Relaxed structures: TlH2N

Biaxial strain was applied to TlH2N in the (001) plane. Positive strain is tensile. Indices refer to the conventional cell of the ordered crystal (P21/m). The atoms and the rest of the lattice relaxed, so that the only stress is the imposed one.

TlH2N (P21/m), unstable to distortion according to a learned potential, relaxed in r2SCAN+rVV10 (VASP):
{"group": "P2_1/m", "cell": {"a": 5.555, "b": 3.493, "c": 5.619, "beta": 104.01}, "sites": [["H", "4f", 0.3825, 0.5243, 0.8105], ["N", "2e", 0.4365, 0.75, 0.7191], ["Tl", "2e", 0.1838, 0.75, 0.2974]]}

TlH2N (P21/m), unstable to distortion according to a learned potential, relaxed in rev-vdW-DF2 (VASP):
{"group": "P2_1/m", "cell": {"a": 5.601, "b": 3.532, "c": 5.767, "beta": 105.27}, "sites": [["H", "4f", 0.3815, 0.5244, 0.8068], ["N", "2e", 0.4321, 0.75, 0.7164], ["Tl", "2e", 0.183, 0.75, 0.294]]}

TlH2N (P21/m), +0.5% biaxial strain in the (001) plane, relaxed in r2SCAN+rVV10 (VASP):
{"group": "P2_1/m", "cell": {"a": 5.579, "b": 3.509, "c": 5.608, "beta": 103.94}, "sites": [["H", "4f", 0.3833, 0.5253, 0.8107], ["N", "2e", 0.4373, 0.75, 0.7192], ["Tl", "2e", 0.185, 0.75, 0.2978]]}

TlH2N (P21/m), +0.5% biaxial strain in the (001) plane, relaxed in rev-vdW-DF2 (VASP):
{"group": "P2_1/m", "cell": {"a": 5.621, "b": 3.554, "c": 5.753, "beta": 105.27}, "sites": [["H", "4f", 0.3823, 0.5257, 0.8071], ["N", "2e", 0.4329, 0.75, 0.7166], ["Tl", "2e", 0.1839, 0.75, 0.2939]]}

TlH2N (P21/m), +1.5% biaxial strain in the (001) plane, other dimensions held, relaxed in r2SCAN+rVV10 (VASP) (doubtful: a control may not isolate what it is meant to, or may not be quite as described):
{"group": "P2_1/m", "cell": {"a": 5.625, "b": 3.544, "c": 5.634, "beta": 104.3}, "sites": [["H", "4f", 0.19, 0.5273, 0.613], ["N", "2e", 0.2812, 0.75, 0.56], ["Tl", "2e", 0.2988, 0.25, 0.1863]]}

TlH2N (P21/m), +1.5% biaxial strain in the (001) plane, other dimensions held, relaxed in rev-vdW-DF2 (VASP) (doubtful: a control may not isolate what it is meant to, or may not be quite as described):
{"group": "P2_1/m", "cell": {"a": 5.677, "b": 3.59, "c": 5.786, "beta": 105.77}, "sites": [["H", "4f", 0.3842, 0.5277, 0.8049], ["N", "2e", 0.4341, 0.75, 0.7151], ["Tl", "2e", 0.1859, 0.75, 0.2937]]}
